Relaxed structures from a DFT study of the aqueous equilibrium [Ru(C3H4N2)(H2O)5]³⁺ + C3H4N2 ⇌ [Ru(C3H4N2)2(H2O)4]³⁺ + H2O; ligand, in any protonation state: pyrazole

They can include metastable forms and fragments. Learned potentials proposed many of the starting structures.

A dissolved species (6 C, 16 H, 4 N, 4 O and 1 Ru atoms, charge +3, doublet), relaxed in B3LYP-D4 in a continuum of water:
31
pbc="F F F"
Ru -0.809 -0.554 0.206
C 1.344 2.442 2.044
C 0.495 3.291 1.331
C -0.359 2.446 0.621
N -0.052 1.16 0.891
N 0.985 1.183 1.756
H 2.166 2.646 2.728
H 0.5 4.378 1.33
H -1.168 2.691 -0.062
C 1.937 -0.178 -2.846
C 2.632 -1.169 -2.15
C 1.839 -1.463 -1.04
N 0.726 -0.701 -1.063
N 0.809 0.071 -2.168
H 2.166 0.358 -3.765
H 3.587 -1.614 -2.417
H 2.007 -2.176 -0.236
O -1.583 -2.363 -0.493
O -2.428 -0.384 1.509
O 0.241 -1.573 1.72
O -1.895 0.447 -1.292
H -1.532 -3.125 0.111
H -0.258 -1.636 2.555
H -2.585 1.048 -0.958
H -2.587 -1.118 2.13
H 0.064 0.733 -2.388
H 1.384 0.308 2.099
H -3.287 -0.148 1.118
H -2.481 -2.353 -0.868
H 0.495 -2.488 1.501
H -2.352 -0.158 -1.905

A dissolved species (6 C, 16 H, 4 N, 4 O and 1 Ru atoms, charge +3, doublet), relaxed in B3LYP-D4 in a continuum of water:
31
pbc="F F F"
Ru -0.392 0.826 -0.406
C 2.85 -1.634 -1.06
C 1.97 -2.334 -1.89
C 0.765 -1.632 -1.823
N 0.905 -0.567 -1.006
N 2.178 -0.59 -0.554
H 3.892 -1.806 -0.8
H 2.182 -3.232 -2.464
H -0.183 -1.831 -2.314
C -1.226 -1.73 2.717
C -0.47 -0.828 3.47
C -0.08 0.164 2.569
N -0.574 -0.114 1.344
N -1.266 -1.269 1.46
H -1.732 -2.654 2.99
H -0.236 -0.889 4.529
H 0.52 1.055 2.733
O -2.027 -0.291 -1.116
O -0.236 1.792 -2.249
O -1.72 2.305 0.228
O 1.237 1.97 0.281
H -2.889 0.113 -0.906
H -0.983 1.677 -2.864
H 1.042 2.561 1.03
H -1.346 3.188 0.4
H 1.62 2.541 -0.408
H 2.507 0.135 0.084
H -2.033 -0.431 -2.08
H -1.733 -1.67 0.646
H -0.014 2.74 -2.241
H -2.528 2.433 -0.299

A dissolved species (6 C, 16 H, 4 N, 4 O and 1 Ru atoms, charge +3, doublet), relaxed in B3LYP-D4 in a continuum of water:
31
pbc="F F F"
Ru -0.6 0.708 -0.255
C -1.62 -2.987 1.28
C -0.655 -2.68 2.243
C -0.172 -1.42 1.888
N -0.8 -0.988 0.774
N -1.672 -1.958 0.421
H -2.264 -3.854 1.151
H -0.35 -3.293 3.086
H 0.589 -0.803 2.36
C 3.513 0.329 -0.182
C 3.336 -0.226 -1.451
C 1.958 -0.196 -1.675
N 1.335 0.344 -0.607
N 2.3 0.658 0.284
H 4.406 0.51 0.412
H 4.107 -0.601 -2.119
H 1.389 -0.526 -2.54
O -0.44 2.488 -1.335
O -0.003 1.722 1.489
O -2.61 1.135 0.123
O -1.318 -0.252 -1.98
H 0.009 2.692 1.401
H -0.827 -1.022 -2.317
H -2.796 1.891 0.707
H -1.139 2.682 -1.984
H 2.046 1.085 1.176
H -2.279 -1.844 -0.39
H -0.541 1.537 2.28
H -0.263 3.314 -0.851
H -1.436 0.342 -2.743
H -3.204 1.211 -0.645

A dissolved species (6 C, 16 H, 4 N, 4 O and 1 Ru atoms, charge +3, doublet), relaxed in B3LYP-D4 in a continuum of water:
31
pbc="F F F"
Ru -0.746 0.624 0.418
C -0.313 -1.471 -3.106
C 0.503 -0.401 -3.48
C 0.475 0.476 -2.395
N -0.314 -0.026 -1.423
N -0.779 -1.21 -1.877
H -0.59 -2.387 -3.625
H 1.043 -0.28 -4.415
H 0.98 1.43 -2.263
C 2.939 -0.713 1.702
C 2.281 -1.936 1.851
C 0.961 -1.69 1.473
N 0.822 -0.394 1.121
N 2.038 0.177 1.265
H 3.973 -0.421 1.874
H 2.708 -2.877 2.187
H 0.113 -2.369 1.43
O -1.265 1.264 2.337
O -2.046 -1.02 0.631
O -2.365 1.735 -0.289
O 0.487 2.326 0.251
H -1.571 0.573 2.952
H -2.978 -0.794 0.46
H 0.364 2.853 -0.559
H -2.15 2.547 -0.78
H 2.171 1.161 1.028
H -2.041 -1.44 1.51
H -1.391 -1.776 -1.287
H -3.049 1.267 -0.801
H -0.63 1.815 2.828
H 0.37 2.957 0.984

A dissolved species (6 C, 16 H, 4 N, 4 O and 1 Ru atoms, charge +3, doublet), relaxed in B3LYP-D4 in a continuum of water:
31
pbc="F F F"
Ru 0.396 -0.922 -0.004
C 0.568 2.482 2.317
C 1.674 2.792 1.523
C 1.804 1.72 0.639
N 0.838 0.809 0.885
N 0.101 1.294 1.907
H 0.09 3.018 3.135
H 2.298 3.68 1.582
H 2.534 1.554 -0.148
C -2.201 1.272 -2.336
C -3.177 0.753 -1.482
C -2.485 -0.064 -0.586
N -1.168 -0.048 -0.882
N -1.02 0.772 -1.946
H -2.267 1.953 -3.181
H -4.246 0.946 -1.51
H -2.858 -0.657 0.245
O -0.082 -2.739 -0.908
O 1.559 -0.439 -1.691
O 2.049 -1.827 0.893
O -0.757 -1.444 1.677
H -0.692 0.761 2.265
H -0.094 0.932 -2.344
H 0.604 -3.166 -1.452
H -0.465 -3.428 -0.337
H 1.506 -1.106 -2.4
H 2.51 -0.323 -1.515
H 1.886 -2.605 1.456
H 2.798 -2.046 0.311
H -0.233 -1.841 2.395
H -1.468 -2.083 1.49

A dissolved species (6 C, 16 H, 4 N, 4 O and 1 Ru atoms, charge +3, doublet), relaxed in B3LYP-D4 in a continuum of water:
31
pbc="F F F"
Ru 0.112 -0.935 0.301
C -2.091 2.478 1.119
C -3.157 1.668 0.723
C -2.582 0.442 0.391
N -1.245 0.499 0.579
N -0.972 1.746 1.023
H -2.054 3.512 1.457
H -4.209 1.939 0.68
H -3.046 -0.476 0.036
C 2.683 1.638 -1.672
C 1.938 1.267 -2.792
C 0.982 0.367 -2.315
N 1.138 0.202 -0.985
N 2.176 0.983 -0.617
H 3.527 2.315 -1.555
H 2.074 1.606 -3.815
H 0.196 -0.164 -2.846
O 1.308 -0.164 1.853
O 1.477 -2.486 -0.001
O -1.049 -1.728 -1.256
O -0.883 -2.189 1.65
H 1.111 -3.387 -0.042
H -0.545 -2.291 -1.871
H -1.776 -2.49 1.408
H 0.84 0.006 2.691
H 2.056 -0.743 2.091
H -0.016 2.031 1.235
H 2.462 1.029 0.361
H 2.278 -2.527 0.551
H -1.797 -2.273 -0.955
H -0.935 -1.876 2.571

A dissolved species (6 C, 16 H, 4 N, 4 O and 1 Ru atoms, charge +3, doublet), relaxed in B3LYP-D4 in a continuum of water:
31
pbc="F F F"
Ru 0.027 -0.844 -0.455
C -2.761 1.777 1.131
C -2.984 0.724 2.021
C -2.094 -0.278 1.633
N -1.376 0.137 0.568
N -1.801 1.387 0.281
H -3.213 2.763 1.048
H -3.698 0.694 2.84
H -1.932 -1.269 2.051
C 2.597 2.396 -0.284
C 3.003 1.803 0.913
C 2.219 0.654 1.036
N 1.388 0.554 -0.022
N 1.636 1.623 -0.81
H 2.923 3.303 -0.79
H 3.765 2.16 1.6
H 2.203 -0.098 1.821
O 0.527 -1.938 1.265
O 1.475 -1.926 -1.497
O -1.374 -2.322 -0.933
O -0.462 0.22 -2.203
H -1.395 1.915 -0.491
H 1.103 1.765 -1.668
H 1.418 -2.329 1.233
H -0.079 -2.678 1.447
H 1.553 -1.794 -2.458
H 1.502 -2.886 -1.338
H -1.191 -3.224 -0.615
H -1.616 -2.398 -1.873
H 0.037 -0.059 -2.992
H -1.401 0.172 -2.461

A dissolved species with 12 outer waters (6 C, 40 H, 4 N, 16 O and 1 Ru atoms, charge +3, doublet), relaxed in B3LYP-D4 in a continuum of water:
67
pbc="F F F"
Ru 0.271 -1.113 0.333
C 4.013 -2.252 -1.144
C 3.288 -3.348 -1.614
C 1.974 -3.118 -1.194
N 1.908 -1.96 -0.509
N 3.158 -1.453 -0.484
H 5.064 -1.987 -1.235
H 3.664 -4.194 -2.182
H 1.078 -3.715 -1.34
C -1.003 -4.356 2.578
C 0.309 -4.334 3.057
C 0.92 -3.267 2.391
N 0.036 -2.686 1.558
N -1.126 -3.362 1.685
H -1.847 -5.001 2.814
H 0.755 -5.001 3.789
H 1.937 -2.888 2.457
O -0.864 -2.109 -1.111
O 0.464 0.517 -0.925
O -1.416 -0.264 1.19
O 1.389 -0.18 1.853
H -1.817 -2.244 -0.871
H -0.377 0.772 -1.414
H 0.838 0.504 2.315
H -1.215 0.516 1.765
H 2.21 0.294 1.554
H 3.356 -0.533 -0.052
H -0.822 -1.769 -2.047
H -1.964 -3.082 1.151
H 0.914 1.356 -0.616
H -2.213 -0.054 0.615
O -3.465 0.167 -0.38
H -2.977 0.52 -1.164
H -4.141 0.839 -0.121
O -0.379 1.608 2.79
H -0.179 2.524 2.463
H -0.63 1.689 3.722
O 2.008 5.358 3.356
H 2.247 6.242 3.035
H 1.662 5.509 4.25
O 0.307 4.001 1.74
H 0.892 4.544 2.332
H -0.42 4.585 1.474
O 1.684 2.758 -0.222
H 1.184 3.284 0.457
H 1.848 3.356 -0.967
O 3.488 1.03 0.766
H 4.232 1.375 1.281
H 2.995 1.804 0.395
O -0.734 -1.21 -3.624
H 0.209 -0.923 -3.73
H -0.932 -1.816 -4.353
O 1.757 -0.156 -3.407
H 2.465 -0.811 -3.305
H 1.497 0.084 -2.494
O -1.734 0.977 -2.307
H -1.563 0.272 -2.97
H -1.791 1.83 -2.802
O -5.391 1.947 0.419
H -5.046 2.771 0.797
H -5.978 2.236 -0.299
O -3.281 -2.51 -0.057
H -3.591 -1.58 -0.177
H -3.926 -3.082 -0.501
O -1.918 3.353 -3.655
H -1.07 3.652 -4.019
H -2.209 4.084 -3.086
